Relaxed structures: amorphous SiO2/HfO2 with an oxide layer of 75% Mg and 25% U

Each slab has the added oxide between SiO2 below and HfO2 above. Learned potentials melted, quenched and relaxed it. DFT then relaxed only its middle, for up to 12 steps.

A slab (Hf24Mg6O108Si24U2), relaxed in r2SCAN:
164
Lattice="10.5 0 0 0 10.5 0 0 0 29" pbc="T T F"
O 5.676 0.878 5.265
O 5.989 3.707 5.397
O 4.788 8.552 5.481
O 7.83 5.786 5.673
O 5.156 6.067 6.028
Si 5.959 2.256 6.148
O -0.001 6.681 6.12
Si 5.198 10.013 6.084
Si 6.423 5.077 6.174
O 2.629 6.923 6.16
Si 4.192 7.309 6.387
O 2.158 2.069 6.542
O 1.403 4.589 6.537
Si 8.938 6.659 6.528
O 8.448 8.192 6.521
O 8.978 0.225 6.756
O 7.445 2.252 6.771
O 3.774 10.405 6.754
Si 1.363 6.176 6.86
O 10.113 2.678 7.063
O 6.44 9.789 7.106
O 4.737 2.256 7.248
Si 1.163 3.161 7.223
Si 3.377 1.341 7.338
Si 8.029 9.513 7.314
Si 8.837 1.728 7.368
O 6.666 4.734 7.768
O 8.926 6.031 8.038
O 4.245 7.67 7.985
O 1.363 6.406 8.488
O 6.693 7.176 8.609
Si 7.486 5.762 8.722
O 2.813 1.052 8.835
O 1.645 3.34 8.779
O 8.263 9.516 8.924
O 8.643 1.626 8.976
Si 5.213 7.354 9.225
Si 1.315 4.904 9.372
Si 8.339 0.294 9.926
O 10.39 4.679 10.114
O 7.654 5.336 10.212
O 4.633 6.181 10.184
O 5.454 8.574 10.26
Si 3.159 1.22 10.425
O 2.352 5.089 10.548
O 6.953 0.237 10.798
O 4.247 0.154 10.904
O 9.635 0.168 10.88
O 3.828 2.624 10.932
O 1.716 0.911 11.094
Si 5.608 9.857 11.225
Si 3.531 5.826 11.331
O 0.996 8.821 11.321
O 6.303 3.615 11.551
Si 0.567 10.389 11.556
Si 7.318 4.85 11.683
Si 10.331 4.796 11.723
Si 4.784 3.3 12.078
O 0.193 6.362 12.058
O 2.809 7.062 12.12
O 8.801 4.41 12.242
Si 1.264 7.558 12.301
O 4.125 4.766 12.378
O 6.844 6.088 12.594
O 0.58 3.746 12.684
O 5.587 9.505 12.815
O 0.415 0.072 13.153
O 5.01 2.412 13.396
O 0.969 8.07 13.846
Si 6.894 6.061 14.243
Si 0.299 9.519 14.367
O 9.256 2.048 14.544
U 9.943 3.763 14.555
O 5.851 4.972 14.729
O 8.412 5.657 14.697
O 0.468 5.375 14.752
O 6.588 7.561 14.819
O 9.3 9.098 14.791
Hf 5.592 9.26 14.79
Mg 9.663 7.113 15.018
O 4.297 0.647 15.235
O 6.888 0.226 15.382
U 5.66 2.042 15.411
O 0.942 10.122 15.692
Mg 8.913 0.241 15.995
O 4.044 8.721 15.987
O 7.253 2.986 16.089
O 0.577 3.253 16.158
O 4.239 3.334 16.235
Mg 2.739 10.402 16.24
Mg 5.239 5.107 16.457
Mg 1.317 5.535 16.553
O 10.338 6.901 16.815
O 5.425 6.642 17.618
O 9.223 1.515 17.679
O 5.669 1.627 17.728
O 2.355 6.873 17.728
O 2.325 1.619 17.803
O 2.189 4.266 17.944
O 9.261 9.294 17.867
O 2.299 9.44 17.948
O 9.258 4.116 17.974
Hf 4.104 8.137 18.03
O 5.839 9.318 17.966
O 5.813 4.138 18.116
Hf 0.599 8.197 18.086
Hf 0.498 2.828 18.165
Hf 7.544 2.882 18.203
Hf 3.948 2.882 18.266
Mg 7.51 8.326 18.302
O 7.655 6.612 19.192
Hf 5.773 0.21 19.421
Hf 9.241 0.189 19.409
Hf 5.813 5.643 19.44
Hf 2.287 0.286 19.479
Hf 9.277 5.436 19.496
Hf 2.324 5.621 19.481
O 0.43 6.686 19.472
O 0.487 1.377 19.593
O 7.502 1.416 19.574
O 4.041 1.421 19.691
O 4.043 6.73 19.706
O 4.028 9.4 19.847
O 0.523 4.119 19.892
O 7.563 4.147 19.931
O 3.942 4.181 19.878
O 0.512 9.383 19.88
O 7.543 9.44 19.951
O 2.27 0.05 21.562
O 5.77 0.054 21.563
O 9.263 0.055 21.563
O 2.271 5.3 21.561
O 5.769 5.303 21.561
O 9.262 5.304 21.562
O 2.275 2.774 21.753
O 5.775 2.777 21.759
O 9.274 2.779 21.759
O 2.276 8.025 21.755
O 5.776 8.027 21.759
O 9.273 8.029 21.759
Hf 0.525 3.891 22.045
Hf 4.025 3.892 22.046
Hf 7.523 3.894 22.048
Hf 0.525 9.141 22.046
Hf 4.026 9.141 22.047
Hf 7.524 9.144 22.05
Hf 2.275 1.305 23.146
Hf 5.775 1.306 23.148
Hf 9.274 1.308 23.148
Hf 2.275 6.554 23.144
Hf 5.775 6.554 23.147
Hf 9.274 6.557 23.147
O 0.521 0.012 23.515
O 4.025 0.011 23.518
O 7.52 0.015 23.523
O 0.521 5.262 23.514
O 4.024 5.261 23.517
O 7.52 5.264 23.52
O 0.527 2.453 23.572
O 4.023 2.453 23.573
O 7.526 2.456 23.574
O 0.527 7.702 23.571
O 4.024 7.703 23.573
O 7.526 7.706 23.575

A slab (Hf24Mg6O108Si24U2), relaxed in r2SCAN:
164
Lattice="10.5 0 0 0 10.5 0 0 0 29" pbc="T T F"
O 8.543 4.627 5.441
O 1.223 1.496 5.472
O 0.797 4.043 5.465
O 10.306 6.548 5.463
O 5.775 4.204 5.702
O 3.434 2.932 5.756
O 0.224 9.252 5.801
Si 10.056 5 5.945
Si 1.808 2.898 6.081
Si 1.114 0.074 6.253
Si 7.151 4.893 6.265
O 6.842 6.506 6.297
O 2.092 7.518 6.293
Si 0.482 7.724 6.345
O 2.669 10.062 6.306
O 4.549 8.046 6.603
Si 4.738 3.371 6.659
Si 3.081 8.616 6.941
Si 5.918 7.465 7.234
O 5.706 2.26 7.429
O 0.391 0.531 7.621
O 10.038 4.964 7.576
O 1.788 3.089 7.718
O 7.397 4.171 7.711
O 6.677 8.809 7.716
O 8.363 1.619 7.806
O 4.088 4.281 7.855
O 0.072 7.45 7.92
Si 7.131 2.637 8.196
Si 9.507 0.617 8.429
O 5.611 6.534 8.526
O 2.691 8.867 8.506
O 8.942 9.605 8.533
Si 2.647 4.184 8.591
O 1.87 5.605 8.58
Si 0.286 5.98 8.601
Si 7.537 9.067 9.061
O 7 2.691 9.815
O 9.902 1.095 9.91
Si 5.964 6.939 9.995
O 7.395 7.721 9.95
O 6.751 10.164 10.006
O 2.989 3.795 10.112
O 10.147 5.941 10.082
Si 3.347 8.8 10.057
O 4.085 10.245 10.309
O 4.62 7.779 10.412
O 6.245 5.552 10.7
O 10.428 3.479 10.851
Si 5.534 10.341 11.077
Si 9.973 1.971 11.238
O 2.23 8.426 11.185
Si 6.983 2.446 11.415
Si 0.021 5.019 11.372
Si 2.882 4.388 11.613
O 5.779 1.36 11.7
O 1.592 5.361 11.704
O 8.473 1.985 11.905
O 0.62 1.377 12.226
O 4.226 5.051 12.193
Si 5.85 5.134 12.196
O 8.551 8.536 12.168
O 6.559 3.688 12.361
O 5.427 9.553 12.479
O 2.604 3.149 12.56
O 9.553 5.142 12.656
Si 1.824 8.089 12.758
O 0.38 7.424 13.001
O 6.389 6.302 13.149
Si 1.637 2.12 13.274
U 8.718 7.312 13.447
O 3.058 7.348 13.576
O 1.645 9.491 13.579
Mg 5.006 0.619 13.701
Mg 5.372 7.999 13.678
O 2.866 1.155 13.87
O 0.689 2.753 14.408
Mg 9.862 4.346 14.487
O 7.263 8.298 14.575
O 6.196 1.619 14.75
Si 2.535 10.251 14.671
O 8.853 6.208 15.048
O 3.974 9.564 14.955
O 5.029 6.83 15.487
O 8.866 3.386 15.844
U 3.138 7.074 15.803
O 1.667 0.182 15.968
Mg 0.169 1.618 15.961
Hf 7.496 1.944 16.043
O 2.123 5.312 15.97
O 8.963 0.529 16.149
Mg 7.033 7.072 16.073
O 1.587 8.034 16.349
O 0.737 2.755 17.452
O 6.81 3.21 17.572
O 3.781 8.511 17.648
O 7.014 8.573 17.574
O 6.934 0.66 17.72
Mg 8.79 4.391 17.664
O 7.027 5.836 17.658
O 3.732 0.521 17.846
O 3.706 3.35 17.775
O 3.746 5.904 17.797
Hf 1.868 4.405 17.889
O 0.057 5.434 17.876
Hf 2.032 9.833 17.866
Hf 8.703 9.959 17.884
O 0.14 0.111 18.076
Hf 5.345 4.487 18.201
Hf 5.363 9.752 18.191
O 9.154 8.148 18.767
O 8.955 2.906 19.094
O 1.724 8.199 19.131
Hf 0.241 1.861 19.237
Hf 7.21 7.106 19.234
Hf 3.614 1.953 19.319
Hf 7.136 1.986 19.342
Hf 0.102 6.818 19.294
Hf 3.591 7.193 19.325
O 1.879 3.062 19.612
O 5.412 8.297 19.577
O 8.644 0.409 19.693
O 1.993 0.497 19.705
O 5.398 3.097 19.681
O 1.958 5.73 19.706
O 5.419 0.524 19.783
O 5.434 5.789 19.765
O 8.79 5.844 19.82
O 0.124 1.662 21.413
O 3.631 1.658 21.408
O 7.136 1.658 21.409
O 0.134 6.914 21.422
O 3.64 6.913 21.414
O 7.135 6.911 21.417
O 0.132 4.388 21.611
O 3.635 4.385 21.599
O 7.134 4.383 21.608
O 0.13 9.633 21.614
O 3.631 9.633 21.607
O 7.134 9.63 21.61
Hf 5.383 0.247 21.891
Hf 1.88 0.25 21.897
Hf 8.88 0.25 21.898
Hf 1.885 5.504 21.898
Hf 5.385 5.502 21.896
Hf 8.882 5.503 21.904
Hf 0.13 2.915 22.998
Hf 3.633 2.915 22.99
Hf 7.131 2.911 22.995
Hf 0.132 8.166 23.008
Hf 3.633 8.164 23.001
Hf 7.132 8.163 23.004
O 1.88 1.623 23.365
O 5.383 1.619 23.36
O 8.878 1.62 23.371
O 1.885 4.063 23.42
O 5.379 4.061 23.421
O 8.88 4.062 23.428
O 1.891 6.872 23.372
O 5.383 6.869 23.374
O 8.881 6.871 23.38
O 1.882 9.315 23.428
O 5.382 9.313 23.424
O 8.88 9.314 23.432

A slab (Hf24Mg6O108Si24U2), relaxed in r2SCAN:
164
Lattice="10.5 0 0 0 10.5 0 0 0 29" pbc="T T F"
O 4.267 8.167 5.418
O 4.216 2.88 5.546
O 5.078 5.465 5.471
O 3.462 0.288 5.66
O 1.594 2.156 5.94
O 9.48 2.924 5.858
O 6.843 3.628 5.91
Si 5.203 6.975 6.097
O 1.657 8.867 6.057
Si 3.172 1.799 6.217
Si 5.261 3.991 6.171
O 6.788 7.422 6.199
Si 3.259 9.254 6.168
O 10.28 0.239 6.293
O 8.656 5.58 6.38
O 9.494 8.159 6.429
Si 0.085 1.847 6.489
Si 8.335 3.964 6.485
Si 0.212 9.227 6.78
Si 8.275 7.118 6.861
O 4.516 6.729 7.537
O 3.715 9.208 7.738
O 3.427 1.845 7.828
O 4.916 3.97 7.783
O 0.013 2.103 8.091
O 8.313 3.641 8.065
O 0.502 9.185 8.399
O 8.092 7.309 8.481
Si 3.869 7.798 8.536
Si 4.4 2.756 8.757
O 6.983 9.912 8.78
Si 9.313 2.744 8.959
O 2.362 7.375 8.964
O 5.733 1.923 9.152
Si 6.918 8.336 9.329
Si 0.862 7.887 9.375
O 0.088 6.436 9.509
O 5.276 7.989 9.461
Si 6.89 0.861 9.595
O 8.358 1.575 9.559
O 3.556 3.107 10.034
O 9.986 3.853 9.983
Si 0.246 5.164 10.549
O 1.844 4.902 10.748
O 0.661 8.565 10.8
O 7.385 8.436 10.902
O 6.597 0.44 11.143
Si 3.1 4.021 11.259
O 4.358 5.013 11.555
O 9.836 2.149 11.948
O 7.199 5.43 12.021
Si 6.982 9.601 11.987
O 10.291 5.586 12.101
O 2.906 8.637 12.132
Si 1.303 8.827 12.242
O 2.728 3.011 12.45
Si 5.737 5.101 12.518
O 0.852 10.298 12.712
Mg 3.454 6.9 12.894
O 8.298 9.925 12.943
O 5.838 9.301 13.079
O 5.809 3.622 13.281
O 0.695 7.74 13.292
U 9.838 1.087 13.38
Mg 8.436 5.925 13.406
O 5.19 6.309 13.435
Mg 3.966 9.777 13.351
Si 0.645 6.106 13.491
O 2.172 5.613 13.614
Si 2.586 2.383 13.926
O 3.272 0.901 14.066
O 7.885 1.948 14.151
O 0.974 2.072 14.278
Si 6.779 3.104 14.462
O 10.092 5.757 14.646
O 7.62 7.747 14.591
O 3.543 8.253 14.688
O 7.688 4.515 14.868
Mg 5.485 7.514 14.864
O 9.628 10.377 15.095
O 3.08 3.206 15.188
U 7.705 9.603 15.217
Mg 3.108 5.094 15.474
O 5.934 2.652 15.733
O 5.819 9.385 15.757
Mg 2.582 0.726 15.905
O 4.698 6.185 16.043
Si 2.599 8.109 15.997
O 1.618 9.415 16.078
O 1.855 6.657 16.155
Si 8.078 4.956 16.379
O 8.634 6.391 16.855
O 8.553 9.021 17.025
O 9.181 4.031 17.195
O 6.767 4.623 17.314
O 3.985 0.836 17.387
O 1.333 1.122 17.361
O 1.281 4.243 17.389
Hf 0.213 6.03 17.35
O 3.48 8.253 17.431
O 6.54 0.691 17.513
O 9.317 1.05 17.595
Hf 5.363 2.493 17.616
Hf 0.066 9.848 17.559
O 4.129 4.22 17.67
O 6.242 7.794 17.703
Hf 0.116 2.637 17.937
Hf 5.271 6.016 17.884
Hf 5.325 9.592 17.921
O 0.424 7.903 17.963
Hf 7.957 7.828 18.908
Hf 7.922 0.794 19.035
O 6.834 2.674 19.035
Hf 2.667 4.346 19.039
Hf 2.718 0.93 19.061
Hf 7.983 4.433 19.133
O 1.522 6.046 19.061
Hf 2.328 7.912 19.138
O 1.478 9.79 19.135
O 1.537 2.634 19.392
O 9.376 6.035 19.355
O 6.824 6.076 19.392
O 6.796 9.545 19.358
O 9.316 9.623 19.423
O 4.108 2.495 19.482
O 9.353 2.746 19.535
O 3.967 6.217 19.45
O 4.029 9.674 19.511
O 2.92 0.88 21.142
O 8.17 0.877 21.143
O 2.92 4.378 21.144
O 8.167 4.379 21.144
O 2.92 7.879 21.142
O 8.17 7.875 21.142
O 0.2 0.876 21.342
O 5.447 0.88 21.343
O 0.198 4.374 21.343
O 5.448 4.382 21.343
O 0.198 7.877 21.34
O 5.449 7.88 21.341
Hf 4.337 2.63 21.627
Hf 9.587 2.625 21.628
Hf 4.336 6.131 21.628
Hf 9.587 6.126 21.627
Hf 4.337 9.629 21.627
Hf 9.588 9.627 21.627
Hf 1.676 0.875 22.73
Hf 6.923 0.878 22.73
Hf 1.673 4.374 22.73
Hf 6.922 4.379 22.731
Hf 1.673 7.875 22.729
Hf 6.925 7.878 22.729
O 2.971 2.627 23.1
O 8.218 2.627 23.099
O 2.971 6.129 23.101
O 8.222 6.13 23.102
O 2.971 9.627 23.1
O 8.22 9.63 23.099
O 0.53 2.624 23.155
O 5.777 2.631 23.155
O 0.531 6.125 23.152
O 5.78 6.132 23.154
O 0.53 9.625 23.154
O 5.779 9.628 23.154

A slab (Hf24Mg6O108Si24U2), relaxed in r2SCAN:
164
Lattice="10.5 0 0 0 10.5 0 0 0 29" pbc="T T F"
O 6.141 0.869 5.448
O 5.346 5.989 5.626
O 4.824 8.987 5.569
O 8.602 1.873 5.735
O 6.362 3.542 5.675
O 3.577 0.885 6.068
Si 7.016 2.098 6.075
Si 4.957 0.007 6.176
O 0.947 1.643 6.209
O 10.083 3.88 6.198
Si 5.143 7.518 6.236
O 1.465 5.712 6.302
O 9.335 6.486 6.259
Si 9.977 2.309 6.544
Si 5.979 4.816 6.604
O 6.708 7.78 6.716
Si 10.425 5.354 6.754
Si 2.174 0.802 6.889
O 1.809 9.721 6.861
Si 7.979 6.825 7.134
O 3.753 7.246 7.099
O 7.331 5.355 7.324
Si 2.366 6.455 7.453
O 6.782 2.084 7.688
O 5.356 10.391 7.774
O 5.014 4.557 7.885
O 1.222 7.476 7.998
O 9.706 1.882 8.09
Si 1.21 9.049 8.208
O 10.347 5.186 8.37
Si 6.513 0.741 8.545
O 2.41 1.189 8.485
O 8.545 7.534 8.454
O 10.334 9.829 8.483
O 2.702 5.34 8.58
O 7.905 10.429 8.563
Si 9.359 0.531 8.925
Si 4.13 4.897 9.201
O 1.978 9.428 9.646
Si 2.408 0.496 9.938
Si 10.298 5.043 9.947
O 4.73 6.261 9.907
O 6.051 0.864 10.073
Si 8.511 7.233 10.066
O 8.849 5.647 10.336
O 0.045 3.51 10.417
O 3.966 3.898 10.45
O 9.307 0.663 10.526
O 0.952 6.046 10.483
O 6.981 7.449 10.457
O 4.854 8.848 10.509
Si 5.452 7.368 10.81
O 3.686 0.598 10.871
O 1.234 1.101 10.855
O 9.394 8.172 10.999
Si 5.126 10.379 10.979
Mg 0.114 9.648 11.219
Si 0.729 2.559 11.534
Si 3.36 4.167 11.969
O 2.126 3.164 12.052
Si 1.202 6.287 12.06
O 2.76 5.714 12.243
O 5.432 7.029 12.431
O 5.766 10.388 12.431
Mg 8.826 0.966 12.469
O 0.092 5.234 12.699
O 1.016 7.728 12.674
O 10.344 2.148 12.78
O 8.029 6.207 12.986
O 10.024 10.038 13.071
O 4.394 4.078 13.176
Mg 9.49 8.188 13.184
Si 6.7 7.006 13.525
Si 9.318 5.444 13.697
O 7.343 8.486 13.777
Mg 0.78 0.76 13.947
Mg 3.905 5.975 14.029
O 7.73 1.125 14.244
O 8.832 4.06 14.252
Hf 6.282 10.224 14.29
O 2.261 10.011 14.622
O 9.869 6.661 14.671
O 4.826 1.065 14.78
O 2.021 2.014 14.849
Mg 4.599 3.023 14.796
O 5.924 6.303 14.757
O 2.328 5.018 15.007
O 3.124 7.415 15.313
Hf 7.993 2.76 15.533
O 6.252 3.684 15.512
O 5.169 9.025 15.519
Hf 1.149 6.627 15.702
U 3.199 0.397 15.99
Hf 1.744 3.487 16.158
O 10.074 2.753 16.31
Si 4.221 7.991 16.369
O 3.635 2.999 16.634
Hf 6.5 5.489 16.664
O 8.221 4.466 16.914
O 0.624 5.155 16.931
O 1.525 0.55 17.114
O 0.962 7.943 17.099
O 4.727 6.649 17.161
O 7.759 1.772 17.306
O 7.531 7.066 17.259
O 4.399 0.876 17.62
O 3.695 8.976 17.554
U 9.763 3.728 18.081
O 1.218 2.921 18.194
O 5.685 4.498 18.261
O 8.804 9.69 18.453
Hf 4.431 2.894 18.61
Hf 7.803 8.02 18.948
Hf 7.735 0.748 18.953
Hf 1.119 1.042 19.016
Hf 1.032 8.036 19.048
O 3.276 4.377 19.1
Hf 4.382 5.97 19.119
O 6.253 9.645 19.075
Hf 4.309 10.16 19.263
O 2.043 9.759 19.351
O 9.649 1.628 19.475
O 9.475 4.741 19.511
O 2.655 7.009 19.539
O 9.675 7.366 19.549
O 2.988 1.564 19.597
O 5.895 1.666 19.572
O 6.105 6.944 19.647
O 0.888 3.175 21.227
O 4.382 3.178 21.225
O 7.89 3.175 21.224
O 0.887 8.425 21.222
O 4.382 8.427 21.222
O 7.89 8.425 21.22
O 0.891 0.649 21.417
O 4.39 0.652 21.416
O 7.891 0.65 21.418
O 0.892 5.897 21.418
O 4.389 5.901 21.417
O 7.892 5.899 21.412
Hf 2.64 1.769 21.71
Hf 6.141 1.767 21.708
Hf 9.642 1.767 21.71
Hf 2.64 7.018 21.708
Hf 6.142 7.017 21.703
Hf 9.642 7.016 21.705
Hf 0.891 4.432 22.811
Hf 4.39 4.435 22.808
Hf 7.892 4.433 22.805
Hf 0.89 9.68 22.807
Hf 4.389 9.684 22.806
Hf 7.891 9.68 22.805
O 2.641 0.333 23.236
O 6.14 0.331 23.235
O 9.641 0.33 23.236
O 2.639 3.142 23.182
O 6.139 3.143 23.176
O 9.641 3.14 23.18
O 2.643 5.584 23.238
O 6.143 5.583 23.232
O 9.639 5.582 23.234
O 2.638 8.392 23.178
O 6.14 8.391 23.171
O 9.64 8.388 23.174

A slab (Hf24Mg6O108Si24U2), relaxed in r2SCAN:
164
Lattice="10.5 0 0 0 10.5 0 0 0 28" pbc="T T F"
O 1.266 4.502 5.049
O 9.204 5.132 5.226
O 0.423 7.21 5.158
O 2.024 1.841 5.375
O 6.231 4.824 5.414
O 1.295 9.807 5.442
O 7.524 7.031 5.483
Si 0.225 5.643 5.614
O 9.134 9.117 5.597
O 6.347 9.361 5.564
O 3.734 3.728 5.758
Si 7.704 5.474 5.82
Si 2.143 3.384 5.878
Si 0.193 8.676 5.882
Si 7.675 8.526 6.044
O 3.873 10.435 5.966
Si 2.305 0.413 6.108
Si 4.957 4.532 6.442
Si 5.14 9.681 6.639
O 4.251 5.845 7.081
O 0.579 5.734 7.207
O 1.551 3.405 7.42
O 7.866 5.01 7.369
O 4.654 8.32 7.378
O 0.396 8.59 7.474
O 2.048 0.667 7.692
O 5.615 3.677 7.659
O 7.579 8.41 7.67
O 5.914 10.472 7.841
O 7.849 2.363 8.108
Si 7.139 3.821 8.188
Si 4.088 7.032 8.168
Si 1.022 4.642 8.332
O 2.556 7.418 8.519
Si 7.001 9.549 8.664
Si 1.189 8.236 8.822
Si 2.329 0.489 9.243
O 10.14 4.739 9.249
O 8.252 10.454 9.165
Si 8.073 1.541 9.522
O 2.138 4.846 9.531
O 4.866 6.891 9.569
O 1.675 9.538 9.64
O 3.748 0.991 9.652
O 7.018 4.197 9.776
O 0.213 7.371 9.774
O 1.169 1.506 9.885
O 6.612 8.772 10.049
Si 9.991 5.979 10.334
O 6.682 1.712 10.373
O 9.279 1.989 10.478
Si 5.371 7.896 10.762
O 8.621 6.537 10.858
Mg 8.63 8.479 10.918
Si 6.444 3.223 10.958
Mg 3.628 2.069 11.218
Si 2.008 4.784 11.191
O 4.276 8.974 11.261
O 4.927 3.525 11.394
O 0.485 5.4 11.562
U 0.452 1.457 11.717
O 1.982 3.218 11.692
O 9.795 10.006 11.808
O 2.606 0.432 12.015
O 3.021 5.66 12.035
O 5.887 6.982 11.955
O 7.279 3.399 12.32
Mg 4.893 5.307 12.461
Si 3.478 9.648 12.525
O 7.776 8.836 12.706
O 9.725 3.077 12.997
O 8.077 0.994 13.091
Si 8.778 10.021 13.134
O 2.616 8.396 13.204
Si 8.219 2.592 13.337
Mg 10.238 4.881 13.4
O 0.587 1.036 13.511
Hf 7.377 6.968 13.639
O 4.507 10.214 13.669
O 9.104 6.285 13.761
O 6.235 5.368 13.925
O 3.736 5.662 14.601
O 9.472 9.821 14.565
U 2.359 6.908 14.663
O 7.809 2.853 14.892
O 0.994 4.946 14.97
O 2.18 10.344 15.306
Hf 0.298 0.447 15.526
O 7.214 7.736 15.488
O 0.864 7.812 15.488
Mg 5.438 5.034 15.565
O 3.923 8.15 15.629
Hf 4.049 10.299 15.606
O 0.659 2.392 15.734
Si 1.156 3.826 16.131
O 5.37 3.258 16.481
O 2.761 3.918 16.569
O 6.032 0.649 16.724
Hf 7.385 2.181 16.665
O 9.056 1.039 16.838
O 3.345 1.447 16.937
O 9.364 6.322 17.146
O 2.388 6.437 17.055
Si 3.937 2.917 17.181
O 5.673 6.15 17.161
Hf 7.527 7.369 17.343
O 0.576 9.896 17.324
Hf 0.489 7.754 17.531
Hf 4.157 7.605 17.605
O 4.059 9.633 17.611
O 0.574 4.172 17.658
O 7.87 3.667 17.952
O 9.076 8.644 18.131
O 6.095 8.482 18.296
O 2.163 8.46 18.532
Hf 9.417 0.071 18.561
O 3.993 3.667 18.644
Hf 9.274 4.967 18.591
Hf 2.382 5.067 18.597
Hf 2.348 10.446 18.608
Hf 5.754 10.416 18.621
Mg 5.842 4.912 18.785
O 7.549 0.863 19.06
O 7.615 6.091 19.112
O 0.604 6.242 19.134
O 0.632 1.004 19.194
O 3.955 6.273 19.166
O 4.098 0.891 19.276
O 2.337 5.004 20.791
O 5.841 4.995 20.794
O 9.337 4.999 20.791
O 2.333 10.25 20.79
O 5.839 10.246 20.796
O 9.329 10.249 20.794
O 2.338 2.274 20.992
O 5.838 2.271 20.999
O 9.336 2.274 20.994
O 2.336 7.526 20.976
O 5.835 7.52 20.984
O 9.333 7.524 20.98
Hf 0.585 1.16 21.28
Hf 4.086 1.16 21.286
Hf 7.587 1.157 21.287
Hf 0.584 6.409 21.269
Hf 4.083 6.407 21.274
Hf 7.585 6.405 21.274
Hf 2.338 3.746 22.376
Hf 5.839 3.742 22.381
Hf 9.339 3.745 22.378
Hf 2.334 8.99 22.37
Hf 5.836 8.987 22.374
Hf 9.334 8.988 22.373
O 0.587 5.035 22.742
O 4.085 5.033 22.746
O 7.59 5.032 22.749
O 0.581 10.279 22.745
O 4.08 10.278 22.748
O 0.589 2.594 22.807
O 4.087 2.594 22.813
O 7.589 2.592 22.815
O 0.586 7.838 22.796
O 4.082 7.838 22.8
O 7.584 7.836 22.801
O 7.583 10.276 22.754

A slab (Hf24Mg6O108Si24U2), relaxed in r2SCAN:
164
Lattice="10.5 0 0 0 10.5 0 0 0 29" pbc="T T F"
O 4.432 2.27 5.398
O 1.666 3.479 5.515
O 6.175 0.134 5.683
O 9.395 3.806 5.742
O 7.003 2.709 5.816
Si 5.783 1.675 6.125
Si 3.135 2.977 6.131
O 8.606 9.774 6.067
O 6.801 7.912 6.34
O 7.207 5.324 6.358
O 0.163 8.031 6.39
Si 0.353 3.848 6.466
Si 7.929 3.869 6.468
Si 7.053 9.508 6.509
O 0.58 0.2 6.623
O 3.737 4.37 6.696
O 2.503 6.864 6.843
Si 10.016 9.482 6.806
O 2.725 1.775 7.136
O 0.433 5.36 7.083
Si 6.63 6.561 7.245
Si 0.928 6.899 7.296
Si 3.577 5.791 7.442
O 5.041 6.431 7.533
Si 1.262 1.297 7.626
O 0.365 2.667 7.613
O 5.627 1.62 7.759
O 8.175 3.65 8.055
O 6.676 9.743 8.082
O 9.646 9.429 8.374
O 7.392 6.573 8.689
Si 6.426 0.661 8.817
O 2.892 5.455 8.873
O 0.65 7.372 8.851
O 1.536 0.612 9.055
O 7.923 1.244 9.08
Si 8.315 2.787 9.392
Si 10.153 8.461 9.551
O 5.633 0.454 10.197
O 9.682 3.153 10.196
O 7.101 3.337 10.333
Si 7.6 6.822 10.263
O 8.809 7.93 10.341
Si 2.623 5.185 10.45
Si 1.366 0.229 10.619
O 1.772 3.784 10.603
O 0.387 9.419 10.635
O 8.321 5.568 11.01
O 4.098 5.206 11.13
O 1.781 6.348 11.143
O 6.178 6.933 11.077
Si 0.47 3.019 11.217
O 0.598 1.422 11.344
O 2.694 0.012 11.487
Si 7.516 4.285 11.544
Si 6.142 0.065 11.716
O 7.532 9.854 11.727
Si 5.218 5.939 12.033
Mg 9.051 8.936 12.319
O 6.211 4.662 12.429
O 6.336 1.538 12.488
O 0.019 7.701 12.486
O 4.941 9.783 12.5
Si 1.522 7.131 12.554
O 8.322 3.51 12.674
O 2.689 8.261 12.678
O 0.283 3.464 12.765
Si 3.337 9.724 12.785
O 4.757 6.463 13.453
Si 9.538 3.576 13.812
O 1.441 6.177 13.829
U 6.54 2.628 14.143
Mg 9.88 6.639 14.053
O 8.583 8.284 14.119
O 3.112 10.342 14.291
O 4.638 2.342 14.425
O 8.912 2.333 14.665
O 9.528 4.895 14.65
O 10.235 10.313 14.834
O 6.569 0.856 15.31
Si 9.491 8.932 15.255
U 4.815 6.129 15.64
Hf 4.474 0.643 15.689
O 6.595 3.767 15.726
O 3.296 5.037 15.734
Mg 1.705 6.494 15.675
O 6.338 7.117 15.698
O 0.002 7.719 15.73
Mg 1.375 0.352 15.818
Mg 8.616 0.796 15.845
O 3.328 7.635 15.879
O 2.864 1.629 16.318
O 8.777 9.409 16.675
O 4.528 9.763 17.21
O 0.578 1.36 17.389
O 1.455 9.445 17.442
O 5.086 1.778 17.512
O 8.318 1.676 17.589
O 1.359 3.981 17.618
O 8.445 4.214 17.645
O 4.942 4.332 17.579
Hf 3.23 3.124 17.71
O 1.432 6.825 17.655
O 4.893 7.033 17.755
O 8.473 7.053 17.751
Mg 6.722 8.022 17.835
Hf 6.689 3.162 17.876
Hf 10.198 8.103 17.868
Hf 3.147 8.263 17.881
Hf 10.075 3.038 18.03
O 6.669 9.774 18.866
Hf 1.301 0.362 19.017
Hf 4.897 0.371 19.017
Hf 8.305 0.394 19.181
Hf 1.429 5.509 19.206
Hf 4.928 5.652 19.233
Hf 8.395 5.663 19.176
O 9.993 9.719 19.154
O 3.016 1.803 19.288
O 3.183 4.488 19.346
O 3.158 9.772 19.341
O 6.652 4.465 19.404
O 10.161 4.482 19.478
O 6.63 1.796 19.572
O 10.096 1.776 19.645
O 3.117 7.028 19.61
O 6.648 6.974 19.641
O 10.222 7.009 19.616
O 1.378 0.625 21.256
O 4.88 0.629 21.256
O 8.386 0.625 21.257
O 1.377 5.875 21.257
O 4.876 5.878 21.255
O 8.386 5.876 21.257
O 4.875 3.156 21.449
O 1.378 3.153 21.452
O 8.375 3.153 21.454
O 1.374 8.403 21.456
O 4.874 8.405 21.452
O 8.372 8.402 21.455
Hf 3.126 2.042 21.739
Hf 6.624 2.043 21.741
Hf 10.127 2.04 21.74
Hf 3.123 7.293 21.741
Hf 6.623 7.292 21.743
Hf 10.124 7.29 21.743
Hf 1.377 4.627 22.841
Hf 4.875 4.628 22.84
Hf 8.379 4.627 22.841
Hf 1.375 9.877 22.842
Hf 4.875 9.878 22.841
Hf 8.375 9.876 22.841
O 3.125 0.672 23.212
O 6.627 0.672 23.211
O 10.127 0.67 23.214
O 3.125 5.923 23.214
O 6.626 5.921 23.212
O 10.128 5.921 23.216
O 3.127 3.481 23.266
O 6.623 3.482 23.265
O 10.127 3.481 23.264
O 3.126 8.732 23.267
O 6.621 8.731 23.269
O 10.123 8.73 23.266
